Relaxed structures: I4/mmm In(101) on Pnma Ir2Si(100)

10 cells of In(101) on 3 of Ir2Si(100), with [1-2-1] along [011]; the film is strained by +0.2% and −4.5% in the plane and +3.7% along its normal. The learned potential PET-MAD placed the film on the substrate, for up to three pairs of terminations. DFT then relaxed up to 6 Å on each side of the interface, with the rest of the substrate held and the rest of the film rigid, and the same atoms of each slab alone.

The interface (In50Ir60Si30), relaxed in r2SCAN+rVV10:
140
Lattice="3.9764 7.6457 0 -7.9528 7.6457 0 0 0 38.4" pbc="T T F"
Si -2.98 2.973 6.842
Si 0.997 2.973 6.842
Ir -6.957 8.214 6.787
Ir -2.981 8.214 6.787
Ir 0.996 8.214 6.787
Si -2.98 10.619 6.842
Si -4.97 6.789 7.149
Si -0.993 6.789 7.149
Si 2.983 6.789 7.149
Ir -0.991 4.246 7.473
Ir -4.967 11.892 7.473
Ir -0.991 11.892 7.473
Ir -0.991 1.667 8.252
Ir -4.967 9.313 8.252
Ir -0.991 9.313 8.252
Ir -2.98 5.964 8.368
Ir 0.997 5.964 8.368
Ir -2.98 13.61 8.368
Ir -2.981 3.304 9.275
Ir 0.995 3.304 9.275
Si -6.958 8.311 9.25
Si -2.982 8.311 9.25
Si 0.994 8.311 9.25
Ir -2.981 10.949 9.275
Si -0.994 4.645 9.834
Si -4.971 12.29 9.834
Si -0.994 12.29 9.834
Ir -4.97 7.104 10.037
Ir -0.994 7.104 10.037
Ir 2.982 7.104 10.037
Ir -0.992 2.278 10.849
Ir -4.968 9.923 10.849
Ir -0.992 9.923 10.849
Ir -2.981 5.41 11.058
Ir 0.995 5.41 11.058
Ir -2.981 13.055 11.058
Ir -6.959 8.21 11.76
Ir -2.982 8.21 11.76
Ir 0.994 8.21 11.76
Si -2.982 3.05 11.997
Si 0.994 3.05 11.997
Si -2.982 10.696 11.997
Si -4.971 6.873 12.463
Si -0.994 6.873 12.463
Si 2.982 6.873 12.463
Ir -0.994 4.387 12.7
Ir -4.97 12.033 12.7
Ir -0.994 12.033 12.7
Ir -0.994 1.534 13.421
Ir -4.971 9.18 13.421
Ir -0.994 9.18 13.421
Ir -2.979 6.149 13.684
Ir 0.986 6.144 13.686
Ir -2.971 13.792 13.68
Ir -2.973 3.258 14.389
Ir 0.998 3.261 14.389
Ir -2.978 10.899 14.411
Si -6.957 8.442 14.673
Si -2.98 8.438 14.715
Si 0.987 8.439 14.68
Si -0.989 4.592 15.122
Si -4.977 12.219 15.123
Si -0.992 12.226 15.118
Ir -4.956 7.118 15.395
Ir -1.008 7.109 15.405
Ir 2.978 7.102 15.362
Ir -0.982 2.245 16.025
Ir -4.991 9.877 16.058
Ir -0.968 9.882 16.055
Ir -2.998 5.381 16.249
Ir -2.986 13.049 16.246
Ir 1.011 5.39 16.261
Ir -6.969 8.183 17.073
Ir 0.998 8.192 17.085
Si -2.981 10.713 17.075
Si -2.977 2.999 17.247
Ir -2.98 8.258 17.169
Si 0.997 2.976 17.308
Ir -0.99 4.348 17.761
Si 2.966 6.917 17.838
Ir -4.974 11.955 17.818
Ir -1.003 11.964 17.818
Si -4.973 6.944 17.861
Si -0.979 6.983 17.887
Ir -0.982 1.698 18.684
Ir -2.963 5.926 18.871
Ir 0.985 5.925 18.916
Ir -5.093 9.298 18.858
Ir -0.883 9.322 18.878
Ir -3 13.589 18.878
In -2.998 11.055 19.819
In -2.777 3.461 19.983
In 0.713 3.454 20.056
In -3.013 8.163 20.236
In -7.164 8.136 20.345
In 1.265 8.147 20.364
In -4.981 5.692 20.684
In -1.008 5.91 20.797
In -4.965 13.216 20.765
In -0.859 9.743 21.759
In -5.119 9.787 21.823
In 0.181 3.137 23.202
In -2.822 3.932 23.244
In -2.878 11.453 23.229
In -7.402 7.69 23.351
In -2.958 8.318 23.398
In 1.579 8.496 23.408
In -4.907 6.126 23.471
In 2.408 5.248 23.584
In -0.617 6.264 23.587
In -0.504 1.196 26.161
In -1.3 4.254 26.161
In -4.481 5.019 26.161
In 1.086 6.548 26.161
In -2.095 7.312 26.161
In -5.276 8.077 26.161
In 0.291 9.606 26.161
In -2.89 10.371 26.161
In -6.071 11.135 26.161
In -3.686 13.429 26.161
In -1.869 2.462 28.896
In 0.516 4.756 28.896
In -2.665 5.52 28.896
In -5.846 6.285 28.896
In 2.902 7.049 28.896
In -0.279 7.814 28.896
In -3.46 8.579 28.896
In -6.641 9.343 28.896
In -1.074 10.872 28.896
In -4.255 11.637 28.896
In -0.075 2.963 31.663
In -3.256 3.727 31.663
In 2.311 5.257 31.663
In -0.87 6.021 31.663
In -4.051 6.786 31.663
In -7.232 7.55 31.663
In 1.516 8.315 31.663
In -1.665 9.079 31.663
In -4.847 9.844 31.663
In -2.461 12.138 31.663

The strained slab of I4/mmm In(101) alone (In50), relaxed in r2SCAN+rVV10:
50
Lattice="3.9764 7.6457 0 -7.9528 7.6457 0 0 0 25.6" pbc="T T F"
In -1.322 2.441 7.31
In 1.069 4.734 7.311
In -2.111 5.497 7.31
In -5.292 6.263 7.306
In 3.457 7.03 7.307
In 0.273 7.792 7.308
In -2.91 8.556 7.304
In -6.092 9.322 7.308
In -0.526 10.851 7.304
In -3.706 11.615 7.309
In 0.327 2.912 10.04
In -2.856 3.675 10.04
In -0.463 5.969 10.041
In -3.643 6.735 10.038
In -6.823 7.499 10.039
In 1.921 8.263 10.04
In -1.263 9.027 10.037
In -4.444 9.795 10.04
In -2.055 12.086 10.038
In -5.233 12.854 10.04
In -0.36 1.096 12.802
In -1.155 4.155 12.802
In -4.336 4.919 12.802
In 1.231 6.448 12.802
In -1.95 7.213 12.802
In -5.131 7.977 12.802
In 0.436 9.507 12.802
In -2.746 10.271 12.802
In -5.927 11.036 12.802
In -3.541 13.329 12.802
In -1.725 2.362 15.537
In 0.661 4.656 15.537
In -2.52 5.421 15.537
In -5.701 6.185 15.537
In 3.047 6.95 15.537
In -0.134 7.714 15.537
In -3.315 8.479 15.537
In -6.496 9.243 15.537
In -0.929 10.773 15.537
In -4.111 11.537 15.537
In 0.07 2.863 18.303
In -3.111 3.628 18.303
In 2.456 5.157 18.303
In -0.725 5.922 18.303
In -3.907 6.686 18.303
In -7.088 7.451 18.303
In 1.66 8.215 18.303
In -1.521 8.98 18.303
In -4.702 9.745 18.303
In -2.316 12.038 18.303

The interface (In50Ir60Si30), relaxed in r2SCAN+rVV10:
140
Lattice="3.9764 7.6457 0 -7.9528 7.6457 0 0 0 40.32" pbc="T T F"
Ir -0.987 2.052 7.408
Ir -4.964 9.698 7.408
Ir -0.987 9.698 7.408
Si -2.979 3.178 8.185
Si 0.998 3.178 8.185
Si -2.979 10.823 8.185
Ir -6.955 8.143 8.345
Ir -2.978 8.143 8.345
Ir 0.998 8.143 8.345
Si -4.968 6.734 8.503
Si -0.992 6.734 8.503
Si 2.985 6.734 8.503
Ir -0.992 4.365 8.931
Ir -4.968 12.011 8.931
Ir -0.992 12.011 8.931
Ir -0.991 1.531 9.884
Ir -4.967 9.177 9.884
Ir -0.991 9.177 9.884
Ir -2.979 5.991 9.976
Ir 0.997 5.991 9.976
Ir -2.979 13.636 9.976
Ir -2.982 3.302 10.71
Ir 0.994 3.302 10.71
Ir -2.982 10.948 10.71
Si -6.957 8.285 10.883
Si -2.981 8.285 10.883
Si 0.995 8.285 10.883
Si -0.994 4.63 11.329
Si -4.971 12.275 11.329
Si -0.994 12.275 11.329
Ir -4.971 7.058 11.668
Ir -0.994 7.058 11.668
Ir 2.982 7.058 11.668
Ir -0.993 2.298 12.397
Ir -4.969 9.943 12.397
Ir -0.993 9.943 12.397
Ir -2.981 5.354 12.623
Ir 0.995 5.353 12.623
Ir -2.981 12.999 12.623
Ir -6.959 8.21 13.337
Ir -2.982 8.21 13.337
Ir 0.994 8.21 13.337
Si -2.982 3.05 13.574
Si 0.994 3.05 13.574
Si -2.982 10.696 13.574
Si -4.971 6.873 14.04
Si -0.994 6.873 14.04
Si 2.982 6.873 14.04
Ir -0.994 4.387 14.277
Ir -4.97 12.033 14.277
Ir -0.994 12.033 14.277
Ir -0.996 1.514 14.993
Ir -4.974 9.156 14.997
Ir -0.997 9.165 14.994
Ir -2.985 6.117 15.245
Ir 0.994 6.106 15.242
Ir -2.975 13.754 15.248
Ir 1.001 3.246 15.966
Ir -2.981 3.271 15.972
Ir -2.983 10.9 15.96
Si -6.958 8.444 16.311
Si -2.991 8.457 16.316
Si 0.993 8.453 16.291
Si -0.997 4.59 16.67
Si -4.972 12.212 16.682
Si -1.001 12.243 16.681
Ir -4.972 7.079 16.912
Ir -0.994 7.088 16.886
Ir 2.979 7.064 16.886
Ir -0.982 2.268 17.593
Ir -4.96 9.908 17.624
Ir -1.01 9.935 17.604
Ir 0.977 5.349 17.875
Ir -2.971 5.392 17.889
Ir -2.995 12.997 17.895
Si -2.982 3.106 18.697
Ir -6.988 8.199 18.728
Ir -2.939 8.241 18.735
Ir 0.982 8.263 18.706
Si 1.02 2.998 18.808
Si -3.008 10.679 18.864
Si 2.96 6.658 19.231
Si -0.983 6.718 19.251
Si -4.981 6.801 19.296
Ir -0.999 11.925 19.532
Ir -0.977 4.218 19.559
Ir -5.006 11.884 19.555
In -1.141 1.575 20.487
Ir -2.981 6.081 20.513
Ir 0.979 6.106 20.499
Ir -3.003 13.698 20.534
In -0.769 9.367 20.589
In -3.523 8.515 21.522
In -6.458 8.498 21.615
In 1.065 3.751 21.678
In -2.598 3.776 21.839
In -3.51 11.39 21.8
In -4.997 5.658 22.308
In -0.935 6.67 22.311
In 2.875 6.771 22.32
In -0.022 9.362 23.725
In -3.054 10.107 24.547
In -0.949 1.193 24.61
In 1.706 3.326 24.616
In -1.371 4.189 24.583
In -5.712 7.941 24.649
In -2.66 7.13 24.726
In 0.894 6.45 24.781
In -3.793 13.129 24.768
In -4.517 4.447 24.879
In 0.205 2.417 27.439
In -2.977 3.182 27.439
In -0.591 5.475 27.439
In -3.772 6.24 27.439
In -6.953 7.004 27.439
In 1.795 7.769 27.439
In -1.386 8.534 27.439
In -4.567 9.298 27.439
In -2.181 11.592 27.439
In -5.362 12.356 27.439
In -1.612 1.916 30.174
In 0.774 4.209 30.174
In -2.407 4.974 30.174
In -5.588 5.738 30.174
In 3.16 6.503 30.174
In -0.021 7.267 30.174
In -3.202 8.032 30.174
In -6.383 8.797 30.174
In -0.816 10.326 30.174
In -3.997 11.09 30.174
In -0.225 0.65 32.941
In -1.02 3.708 32.941
In -4.202 4.473 32.941
In 1.366 6.002 32.941
In -1.816 6.766 32.941
In -4.997 7.531 32.941
In 0.57 9.06 32.941
In -2.611 9.825 32.941
In -5.792 10.589 32.941
In -3.406 12.883 32.941

The interface (In50Ir60Si30), relaxed in r2SCAN+rVV10:
140
Lattice="3.9764 7.6457 0 -7.9528 7.6457 0 0 0 40.32" pbc="T T F"
Ir -2.977 5.41 7.456
Ir 0.999 5.41 7.456
Ir -2.977 13.056 7.456
Si -4.969 6.745 7.756
Si -0.992 6.745 7.756
Si 2.984 6.745 7.756
Si -2.978 2.892 8.209
Si 0.999 2.892 8.209
Ir -6.963 8.066 8.221
Ir -2.986 8.066 8.221
Ir 0.99 8.066 8.221
Si -2.978 10.538 8.209
Ir -0.988 4.162 8.856
Ir -4.965 11.807 8.856
Ir -0.988 11.807 8.856
Ir -0.991 1.65 9.701
Ir -4.967 9.295 9.701
Ir -0.991 9.295 9.701
Ir -2.978 5.936 9.927
Ir 0.998 5.936 9.927
Ir -2.978 13.582 9.927
Ir -2.981 3.295 10.715
Ir 0.995 3.295 10.715
Si -6.957 8.285 10.679
Si -2.981 8.285 10.679
Si 0.996 8.285 10.679
Ir -2.981 10.941 10.715
Si -0.994 4.69 11.187
Si -4.97 12.336 11.187
Si -0.994 12.336 11.187
Ir -4.97 7.099 11.527
Ir -0.993 7.099 11.527
Ir 2.983 7.099 11.527
Ir -0.993 2.276 12.29
Ir -4.969 9.921 12.29
Ir -0.993 9.921 12.29
Ir -2.981 5.395 12.534
Ir 0.995 5.395 12.534
Ir -2.981 13.04 12.534
Ir -6.959 8.21 13.212
Ir -2.982 8.21 13.212
Ir 0.994 8.21 13.212
Si -2.982 3.05 13.45
Si 0.994 3.05 13.45
Si -2.982 10.696 13.45
Si -4.971 6.873 13.915
Si -0.994 6.873 13.915
Si 2.982 6.873 13.915
Ir -0.994 4.387 14.152
Ir -4.97 12.033 14.152
Ir -0.994 12.033 14.152
Ir -0.997 1.56 14.881
Ir -4.972 9.209 14.883
Ir -0.996 9.197 14.885
Ir -2.981 6.098 15.121
Ir 0.992 6.097 15.121
Ir -2.98 13.74 15.122
Ir -2.98 3.262 15.85
Ir -2.983 10.913 15.843
Ir 0.992 3.26 15.859
Si -6.961 8.443 16.05
Si -2.982 8.443 16.057
Si 0.987 8.44 16.05
Si -1.002 4.562 16.607
Si -4.977 12.224 16.587
Si -0.996 12.243 16.581
Ir -4.971 7.102 16.688
Ir -1 7.071 16.721
Ir 2.981 7.093 16.687
Ir -0.997 9.994 17.538
Ir -1 2.305 17.576
Ir -4.955 9.975 17.565
Ir -2.989 5.406 17.788
Ir 0.988 5.401 17.781
Ir -2.996 13.037 17.805
Ir -6.963 8.142 18.381
Ir -2.98 8.136 18.388
Ir 0.987 8.123 18.382
Si -2.999 2.934 18.977
Si 1.014 2.928 18.966
Si -4.978 6.813 19.026
Si 2.983 6.758 19.016
Si -2.982 10.642 18.968
Si -0.979 6.796 19.108
Ir -0.987 4.324 19.504
Ir -5.005 12.005 19.542
Ir -0.975 12.034 19.538
Ir -4.973 9.02 20.133
Ir -1.002 9.096 20.053
Ir -0.999 1.275 20.162
In -2.84 5.38 21.147
In 0.868 4.954 21.383
In -5.587 6.367 21.66
In 0.805 8.037 21.65
In -2.894 8.186 21.709
In -4.545 14.14 21.705
In -6.888 9.169 21.929
In -4.164 10.971 21.89
In -1.001 10.853 22.046
In -1.509 3.03 22.116
In 0.797 4.262 24.391
In -2.358 5.148 24.441
In 0 7.315 24.508
In -5.465 5.963 24.641
In 3.155 6.626 24.679
In -3.102 8.231 24.69
In -1.57 1.995 24.849
In -6.301 8.967 24.807
In -3.867 11.312 24.754
In -0.7 10.496 24.858
In -0.109 0.836 27.421
In -0.904 3.894 27.421
In -4.085 4.658 27.421
In 1.482 6.188 27.421
In -1.699 6.952 27.421
In -4.88 7.717 27.421
In 0.687 9.246 27.421
In -2.494 10.01 27.421
In -5.676 10.775 27.421
In -3.29 13.069 27.421
In 0.461 2.628 30.156
In -2.72 3.392 30.156
In -0.334 5.686 30.156
In -3.515 6.451 30.156
In -6.697 7.215 30.156
In 2.052 7.98 30.156
In -1.129 8.744 30.156
In -4.311 9.509 30.156
In -1.925 11.803 30.156
In -5.106 12.567 30.156
In -1.333 2.127 32.923
In 1.052 4.42 32.923
In -2.129 5.185 32.923
In -5.31 5.95 32.923
In 3.438 6.714 32.923
In 0.257 7.479 32.923
In -2.924 8.243 32.923
In -6.105 9.008 32.923
In -0.538 10.537 32.923
In -3.719 11.302 32.923
